Relaxed structures from a DFT study of the reaction Hf(NMe2)4 → Hf(NMe2)3* + NMe2* (dissociative adsorption) on bare TiN(100)

They can include metastable forms and reference structures, such as a clean host or a free molecule. Learned potentials proposed many of the starting structures, and made any amorphous part.

A slab (C8H24HfN56Ti52), relaxed in r2SCAN+rVV10 with the first 52 atoms held:
141
Lattice="10.77 0 0 0 10.77 0 0 0 25" pbc="T T F"
N 0 0 6
Ti 2.071 0.414 6
N 4.142 0.828 6
Ti 6.214 1.243 6
N 8.285 1.657 6
Ti 10.356 2.071 6
N 1.657 2.485 6
Ti 3.728 2.9 6
N 5.799 3.314 6
Ti 7.87 3.728 6
N 9.942 4.142 6
Ti 1.243 4.557 6
N 3.314 4.971 6
Ti 5.385 5.385 6
N 7.456 5.799 6
Ti 9.527 6.214 6
N 0.828 6.628 6
Ti 2.9 7.042 6
N 4.971 7.456 6
Ti 7.042 7.87 6
N 9.113 8.285 6
Ti 0.414 8.699 6
N 2.485 9.113 6
Ti 4.557 9.527 6
N 6.628 9.942 6
Ti 8.699 10.356 6
Ti 0 0 8.112
N 2.071 0.414 8.112
Ti 4.142 0.828 8.112
N 6.214 1.243 8.112
Ti 8.285 1.657 8.112
N 10.356 2.071 8.112
Ti 1.657 2.485 8.112
N 3.728 2.9 8.112
Ti 5.799 3.314 8.112
N 7.87 3.728 8.112
Ti 9.942 4.142 8.112
N 1.243 4.557 8.112
Ti 3.314 4.971 8.112
N 5.385 5.385 8.112
Ti 7.456 5.799 8.112
N 9.527 6.214 8.112
Ti 0.828 6.628 8.112
N 2.9 7.042 8.112
Ti 4.971 7.456 8.112
N 7.042 7.87 8.112
Ti 9.113 8.285 8.112
N 0.414 8.699 8.112
Ti 2.485 9.113 8.112
N 4.557 9.527 8.112
Ti 6.628 9.942 8.112
N 8.699 10.356 8.112
Ti 2.068 0.421 10.218
N 4.141 0.834 10.235
Ti 6.219 1.254 10.238
Ti 10.345 2.059 10.217
N 1.663 2.489 10.235
Ti 3.766 2.913 10.222
Ti 7.836 3.719 10.222
N 9.937 4.142 10.237
Ti 1.253 4.553 10.216
N 3.318 4.973 10.231
Ti 5.389 5.363 10.214
N 7.456 5.802 10.235
Ti 9.525 6.234 10.232
N 0.831 6.626 10.231
Ti 2.902 7.041 10.218
N 4.976 7.454 10.236
N 9.111 8.281 10.245
Ti 0.388 8.698 10.222
N 2.487 9.116 10.234
Ti 4.586 9.541 10.227
N 6.626 9.948 10.243
N 8.283 1.651 10.258
N 5.802 3.315 10.262
Ti 7.059 7.889 10.254
N 10.762 10.766 10.254
Ti 8.679 10.332 10.386
Ti 4.119 0.853 12.228
Ti 1.649 2.501 12.223
Ti 9.963 4.156 12.219
Ti 3.318 4.973 12.228
Ti 7.446 5.783 12.221
Ti 0.862 6.615 12.22
Ti 4.952 7.447 12.22
Ti 2.496 9.108 12.218
Ti 0.081 0.026 12.252
Ti 8.28 1.74 12.253
N 5.376 5.409 12.332
Ti 9.171 8.189 12.34
Ti 6.509 9.924 12.327
N 2.069 0.423 12.397
N 6.205 1.253 12.355
N 10.361 2.08 12.392
N 3.72 2.906 12.364
N 7.878 3.736 12.37
N 1.252 4.556 12.389
N 9.547 6.181 12.368
N 2.903 7.042 12.392
N 7.037 7.857 12.396
N 0.436 8.698 12.355
N 4.515 9.526 12.36
N 8.684 10.341 12.53
Ti 5.785 3.329 12.557
N 5.763 3.518 14.536
Hf 8.448 10.068 14.562
H 3.727 4.015 14.669
H 6.084 7.796 14.725
N 9.313 8.139 14.72
N 6.341 9.896 14.684
H 7.683 6.797 14.783
H 4.578 0.274 14.884
H 6.062 1.226 14.895
H 7.767 3.013 14.9
H 4.596 8.741 14.915
H 10.469 2.07 14.964
H 9.265 6.057 15.035
H 0.494 7.329 14.952
H 0.423 9.094 14.973
C 5.63 0.284 15.226
C 4.669 4.169 15.209
C 8.658 6.946 15.249
C 5.665 8.696 15.173
H 4.828 5.261 15.315
C 10.663 8.192 15.287
C 6.927 3.516 15.384
H 7.261 4.538 15.645
N 9.268 0.622 15.862
C 10.143 1.765 15.961
H 4.519 3.77 16.226
H 5.598 0.258 16.326
H 6.734 3.001 16.342
H 8.512 7 16.339
H 5.732 8.602 16.268
H 9.637 2.62 16.436
H 10.634 8.161 16.386
H 0.264 1.539 16.566
H 8.116 10.09 17.082
C 8.77 0.209 17.165
H 8.163 0.991 17.645
H 9.583 10.704 17.854
